Relaxed structures: Pnma Ni2Si(100) on Pm-3m Ba3SnO(111)

2 cells of Ni2Si(100) on 1 of Ba3SnO(111), with [011] along [10-1]; the film is strained by +4.0% and −4.8% in the plane and +0.6% along its normal. The learned potential PET-MAD placed the film on the substrate, for up to three pairs of terminations. DFT then relaxed up to 6 Å on each side of the interface, with the rest of the substrate held and the rest of the film rigid, and the same atoms of each slab alone.

The interface (12 Ba, 40 Ni, 4 O, 20 Si and 4 Sn atoms), relaxed in r2SCAN+rVV10:
80
Lattice="7.6901 0 0 -3.8451 6.6598 0 0 0 38.4" pbc="T T F"
O 3.844 2.221 7.259
Ba 3.84 0 7.928
Ba -1.918 3.322 7.939
Ba 1.921 3.33 7.938
Sn 3.846 6.653 8.355
O 0 4.439 9.772
Ba 0.003 2.237 11.225
Ba -1.907 5.543 11.23
Ba 1.914 5.541 11.221
Sn 3.845 2.217 11.368
O 0 0 12.852
Ba 5.667 1.021 14.282
Ba 3.842 4.42 14.335
Ba 1.871 1.152 14.449
Sn 0.037 4.474 14.396
O 3.851 2.243 15.968
Ba -1.71 3.195 17.22
Sn 3.857 6.636 17.36
Ba 3.815 0.16 17.698
Ba 2.147 3.579 17.714
Ni 1.014 0.941 19.486
Ni -0.872 4.152 19.698
Ni 2.76 6.344 19.8
Si -2.938 5.25 19.978
Ni 4.713 2.982 20.219
Si -0.993 1.887 20.33
Si 2.833 1.867 20.378
Si 0.94 5.229 20.371
Ni -1.125 6.276 20.911
Ni 0.886 2.971 20.972
Ni 2.952 4.29 21.429
Ni 4.875 0.782 21.456
Ni 0.397 0.442 21.817
Ni -1.469 3.828 21.985
Ni 2.463 1.671 22.604
Ni 0.587 5.032 22.613
Si 4.373 2.798 22.715
Si 2.494 6.128 22.803
Si -1.397 6.089 23.116
Si 0.512 2.78 23.155
Ni 6.305 1.685 23.359
Ni 4.407 4.999 23.384
Ni 4.265 0.506 24.019
Ni 2.365 3.82 24.014
Ni 0.869 0.751 24.304
Ni -1.037 4.095 24.358
Ni 4.604 2.907 25.109
Ni 2.682 6.237 25.109
Si 2.68 1.802 25.265
Si 0.757 5.132 25.265
Si 6.525 1.801 25.619
Si 4.603 5.131 25.619
Ni 0.759 2.908 25.771
Ni -1.163 6.238 25.771
Ni 4.686 0.74 26.508
Ni 2.764 4.07 26.508
Ni 0.504 0.546 26.772
Ni -1.419 3.876 26.772
Ni 2.501 1.708 27.562
Si 4.427 2.811 27.632
Ni 0.578 5.037 27.562
Si 2.505 6.141 27.632
Si 0.589 2.823 28.102
Si -1.333 6.153 28.102
Ni 6.361 1.709 28.162
Ni 4.438 5.038 28.162
Ni 4.351 0.556 28.915
Ni 2.429 3.886 28.915
Ni 0.85 0.754 29.292
Ni -1.072 4.084 29.292
Ni 4.584 2.912 29.91
Ni 2.662 6.242 29.91
Si 6.53 1.814 30.473
Ni 0.752 2.917 30.461
Si 4.608 5.144 30.473
Ni -1.171 6.247 30.461
Si 2.712 1.831 30.57
Si 0.79 5.161 30.57
Ni 4.699 0.758 31.227
Ni 2.776 4.088 31.227

The strained slab of Pnma Ni2Si(100) alone (40 Ni and 20 Si atoms), relaxed in r2SCAN+rVV10:
60
Lattice="7.6901 0 0 -3.8451 6.6598 0 0 0 25.6" pbc="T T F"
Ni 0.844 0.742 6.94
Ni -1.078 4.072 6.94
Si 6.55 1.816 7.537
Si 4.628 5.146 7.537
Si 2.671 1.796 7.669
Ni 4.583 2.901 7.736
Si 0.748 5.126 7.669
Ni 2.661 6.231 7.736
Ni 0.742 2.903 8.235
Ni -1.181 6.233 8.235
Ni 4.701 0.747 8.888
Ni 2.778 4.077 8.888
Ni 0.461 0.522 9.284
Ni -1.462 3.852 9.284
Ni 2.495 1.695 9.975
Ni 0.572 5.024 9.975
Si 4.409 2.799 10.118
Si 2.487 6.129 10.118
Si 0.521 2.774 10.475
Si -1.402 6.104 10.475
Ni 6.304 1.673 10.719
Ni 4.382 5.003 10.719
Ni 4.261 0.496 11.415
Ni 2.339 3.826 11.415
Ni 0.864 0.751 11.693
Ni -1.059 4.081 11.693
Ni 4.583 2.897 12.476
Ni 2.661 6.226 12.476
Si 2.659 1.792 12.631
Si 0.736 5.122 12.631
Si 6.504 1.791 12.986
Si 4.582 5.121 12.986
Ni 0.738 2.898 13.138
Ni -1.185 6.228 13.138
Ni 4.665 0.729 13.875
Ni 2.743 4.059 13.875
Ni 0.483 0.536 14.139
Ni -1.44 3.866 14.139
Ni 2.48 1.697 14.928
Ni 0.557 5.027 14.928
Si 4.406 2.801 14.999
Si 2.484 6.131 14.999
Ni 6.34 1.698 15.528
Si 0.568 2.812 15.469
Ni 4.417 5.028 15.528
Si -1.354 6.142 15.469
Ni 4.33 0.546 16.282
Ni 2.408 3.876 16.282
Ni 0.829 0.744 16.659
Ni -1.093 4.074 16.659
Ni 4.563 2.901 17.276
Ni 2.641 6.231 17.276
Si 6.509 1.804 17.84
Ni 0.731 2.907 17.828
Si 4.587 5.134 17.84
Ni -1.192 6.237 17.828
Si 2.691 1.82 17.937
Si 0.769 5.15 17.937
Ni 4.678 0.748 18.594
Ni 2.755 4.078 18.594

The interface (12 Ba, 40 Ni, 4 O, 20 Si and 4 Sn atoms), relaxed in r2SCAN+rVV10:
80
Lattice="7.6901 0 0 -3.8451 6.6598 0 0 0 38.4" pbc="T T F"
O 3.844 2.221 7.469
Ba 3.84 0 8.138
Ba -1.918 3.322 8.149
Ba 1.921 3.33 8.148
Sn 3.846 6.653 8.565
O 0 4.439 9.982
Ba 0.003 2.237 11.435
Ba -1.907 5.543 11.44
Ba 1.914 5.541 11.431
Sn 3.845 2.217 11.578
O 0 0 13.062
Ba 1.944 1.116 14.534
Ba 5.747 1.118 14.528
Sn 0.016 4.437 14.605
Ba 3.838 4.427 14.552
O 3.855 2.208 16.133
Ba -1.867 3.327 17.653
Ba 1.906 3.296 17.696
Ba 0.002 6.613 17.687
Sn -3.777 6.659 18.114
Ni 5.888 1.076 19.772
Ni 3.912 4.492 19.773
Ni 1.917 1.059 19.948
Ni 0.064 4.431 20.106
Si 3.88 2.194 20.317
Si 1.963 5.528 20.42
Si 0.067 2.226 20.746
Si -1.843 5.533 20.744
Ni 5.756 3.277 20.941
Ni 3.851 6.615 20.978
Ni 3.951 0.04 21.16
Ni 2.051 3.332 21.16
Ni 6.049 1.222 22.207
Ni 4.124 4.553 22.207
Ni 1.725 0.952 22.408
Ni -0.218 4.266 22.483
Ni 3.817 2.154 22.729
Ni 1.888 5.48 22.813
Si 1.881 3.243 23.445
Si 5.674 3.227 23.39
Si -0.053 6.592 23.444
Si 3.776 6.571 23.383
Ni -0.022 2.156 23.968
Ni -1.946 5.488 23.967
Ni 5.551 0.944 24.569
Ni 3.63 4.273 24.57
Ni 2.332 1.294 24.795
Ni 0.407 4.623 24.821
Ni 0.24 0.088 25.674
Ni -1.683 3.418 25.674
Si 4.082 2.314 25.829
Si 2.16 5.643 25.829
Si 0.238 2.313 26.184
Si -1.684 5.643 26.184
Ni 4.088 0.088 26.345
Ni 2.165 3.418 26.345
Ni 6.087 1.245 27.093
Ni 4.165 4.575 27.093
Ni 1.942 1.075 27.308
Ni 0.019 4.405 27.308
Si 0.095 0.006 28.213
Ni 3.928 2.223 28.182
Si -1.827 3.336 28.213
Ni 2.005 5.553 28.182
Ni 0.101 2.23 28.624
Ni -1.821 5.56 28.624
Si 3.958 0.019 28.707
Si 2.035 3.349 28.707
Ni 5.823 1.098 29.626
Ni 3.9 4.428 29.626
Ni 2.16 1.202 29.81
Ni 0.238 4.531 29.81
Ni 0.193 0.067 30.521
Ni -1.73 3.397 30.521
Si 4.031 2.282 30.65
Si 2.108 5.612 30.65
Si 0.17 2.275 30.929
Si -1.752 5.604 30.929
Ni 4.028 0.06 31.03
Ni 2.106 3.389 31.03

The strained slab of Pnma Ni2Si(100) alone (40 Ni and 20 Si atoms), relaxed in r2SCAN+rVV10:
60
Lattice="7.6901 0 0 -3.8451 6.6598 0 0 0 25.6" pbc="T T F"
Ni 5.808 1.073 7.158
Ni 3.886 4.403 7.158
Ni 1.989 1.087 7.367
Ni 0.067 4.417 7.367
Si 3.891 2.186 7.74
Si 1.968 5.516 7.74
Si 0.058 2.192 7.967
Si -1.865 5.522 7.968
Ni 5.775 3.273 8.294
Ni 3.852 6.603 8.294
Ni 2.021 3.326 8.507
Ni 0.098 6.656 8.507
Ni 6.056 1.214 9.529
Ni 4.134 4.544 9.529
Ni 1.712 0.93 9.774
Ni -0.211 4.261 9.774
Ni 3.808 2.136 10.15
Ni 1.886 5.466 10.149
Si 5.69 3.224 10.704
Si 3.768 6.554 10.704
Si 1.855 3.229 10.771
Si -0.067 6.558 10.771
Ni -0.035 2.138 11.291
Ni -1.957 5.468 11.291
Ni 5.54 0.923 11.896
Ni 3.617 4.253 11.896
Ni 2.311 1.269 12.139
Ni 0.389 4.598 12.139
Ni 0.214 0.061 12.996
Ni -1.708 3.391 12.996
Si 4.057 2.286 13.151
Si 2.134 5.616 13.151
Si 0.212 2.285 13.506
Si -1.71 5.615 13.506
Ni 4.062 0.06 13.667
Ni 2.14 3.39 13.667
Ni 6.062 1.217 14.415
Ni 4.139 4.547 14.415
Ni 1.916 1.047 14.63
Ni -0.006 4.377 14.63
Ni 3.902 2.195 15.504
Si -1.853 3.308 15.534
Ni 1.98 5.525 15.504
Si -3.775 6.638 15.534
Ni 0.076 2.202 15.945
Ni -1.847 5.532 15.945
Si 2.01 3.322 16.029
Si 0.087 6.652 16.029
Ni 5.797 1.07 16.948
Ni 3.875 4.4 16.948
Ni 2.135 1.174 17.132
Ni 0.212 4.504 17.132
Ni 0.167 0.04 17.843
Ni -1.756 3.369 17.843
Si 4.005 2.254 17.972
Si 2.083 5.584 17.972
Si 0.145 2.247 18.251
Si -1.778 5.577 18.251
Ni 4.003 0.032 18.352
Ni 2.08 3.362 18.352

The interface (12 Ba, 40 Ni, 4 O, 20 Si and 4 Sn atoms), relaxed in r2SCAN+rVV10:
80
Lattice="7.6901 0 0 -3.8451 6.6598 0 0 0 38.4" pbc="T T F"
O 3.844 2.221 7.406
Ba 3.84 0 8.075
Ba -1.918 3.322 8.086
Ba 1.921 3.33 8.085
Sn 3.846 6.653 8.502
O 0 4.439 9.919
Ba 0.003 2.237 11.372
Ba -1.907 5.543 11.377
Ba 1.914 5.541 11.368
Sn 3.845 2.217 11.515
O 0 0 12.999
Ba 5.731 1.142 14.417
Ba 1.95 1.154 14.414
Ba 3.845 4.44 14.486
Sn -0.003 4.415 14.599
O 3.838 2.229 16.073
Ba -0.014 6.638 17.562
Ba 1.913 3.27 17.668
Ba 5.755 3.27 17.67
Sn 3.827 6.604 18.215
Ni 1.849 1.059 19.918
Ni 5.808 1.058 19.92
Si -1.909 5.511 20.068
Si 1.866 5.511 20.066
Si 3.828 2.176 20.207
Ni 3.823 4.449 20.183
Ni -0.021 4.405 20.275
Si -0.017 2.198 20.38
Ni 3.83 0.06 21.191
Ni 7.677 0.016 21.273
Ni 1.936 3.159 21.332
Ni 5.718 3.159 21.331
Si 1.916 1.011 22.312
Si 5.741 1.012 22.313
Ni -1.911 5.438 22.34
Ni 1.892 5.439 22.338
Si 3.833 4.306 22.571
Si -0.012 4.282 22.683
Ni 3.827 2.091 22.837
Ni -0.016 2.059 22.859
Ni -0.01 6.399 23.696
Ni 3.833 6.358 23.718
Ni -1.948 3.501 23.892
Ni 1.916 3.502 23.893
Ni 1.911 1.148 24.641
Ni 5.761 1.147 24.643
Si -1.931 5.594 24.847
Si 1.911 5.594 24.848
Si -0.016 2.249 25.209
Si 3.829 2.249 25.209
Ni -0.012 4.469 25.36
Ni 3.833 4.469 25.36
Ni 0.025 0.129 26.139
Ni 3.869 0.129 26.139
Ni 1.908 2.991 26.363
Ni 5.753 2.991 26.363
Ni -1.911 5.339 27.11
Ni 1.934 5.339 27.11
Si 1.936 0.899 27.361
Si 5.781 0.899 27.361
Si 0.009 4.204 27.635
Si 3.854 4.204 27.635
Ni 0.009 1.986 27.962
Ni 3.854 1.986 27.962
Ni 0.014 6.292 28.556
Ni 3.859 6.292 28.556
Ni -1.913 3.389 28.75
Ni 1.932 3.389 28.75
Ni 1.935 0.998 29.673
Ni 5.78 0.998 29.673
Ni 0.01 4.289 30
Ni 3.855 4.289 30
Si -1.912 5.43 30.272
Si 1.933 5.43 30.272
Si 0.011 2.082 30.354
Si 3.856 2.082 30.354
Ni 0.012 6.574 30.927
Ni 3.857 6.574 30.927
Ni 1.933 3.137 31.08
Ni 5.778 3.137 31.08

The strained slab of Pnma Ni2Si(100) alone (40 Ni and 20 Si atoms), relaxed in r2SCAN+rVV10:
60
Lattice="7.6901 0 0 -3.8451 6.6598 0 0 0 25.6" pbc="T T F"
Ni 1.902 1.054 7.274
Ni 5.747 1.054 7.274
Si -1.95 5.472 7.341
Si 1.894 5.471 7.341
Ni -0.029 4.399 7.632
Ni 3.816 4.399 7.632
Si -0.021 2.183 7.65
Si 3.824 2.183 7.651
Ni 3.826 0 8.402
Ni 7.671 0 8.402
Ni 1.898 3.157 8.595
Ni 5.743 3.157 8.595
Si 1.905 0.999 9.596
Si 5.75 0.999 9.597
Ni -1.932 5.439 9.623
Ni 1.913 5.439 9.623
Si -0.013 4.286 9.958
Si 3.832 4.286 9.957
Ni -0.017 2.058 10.108
Ni 3.828 2.058 10.108
Ni -0.01 6.394 10.943
Ni 3.835 6.394 10.943
Ni -1.939 3.492 11.153
Ni 1.906 3.492 11.153
Ni 1.914 1.144 11.915
Ni 5.759 1.144 11.915
Si -1.932 5.591 12.112
Si 1.913 5.591 12.112
Si -0.015 2.253 12.47
Si 3.83 2.253 12.47
Ni -0.012 4.473 12.622
Ni 3.833 4.473 12.622
Ni 0.025 0.133 13.401
Ni 3.87 0.133 13.401
Ni 1.908 2.995 13.625
Ni 5.753 2.995 13.625
Ni -1.911 5.343 14.371
Ni 1.934 5.343 14.371
Si 1.936 0.903 14.623
Si 5.781 0.903 14.623
Si 0.009 4.208 14.896
Si 3.854 4.208 14.896
Ni 0.01 1.99 15.223
Ni 3.854 1.99 15.223
Ni 0.014 6.296 15.817
Ni 3.859 6.296 15.817
Ni -1.912 3.393 16.012
Ni 1.933 3.393 16.012
Ni 1.935 1.002 16.934
Ni 5.78 1.002 16.934
Ni 0.011 4.293 17.262
Ni 3.856 4.293 17.262
Si -1.912 5.434 17.534
Si 1.933 5.434 17.534
Si 0.011 2.086 17.616
Si 3.856 2.086 17.616
Ni 0.012 6.578 18.189
Ni 3.857 6.578 18.189
Ni 1.933 3.141 18.342
Ni 5.778 3.141 18.342
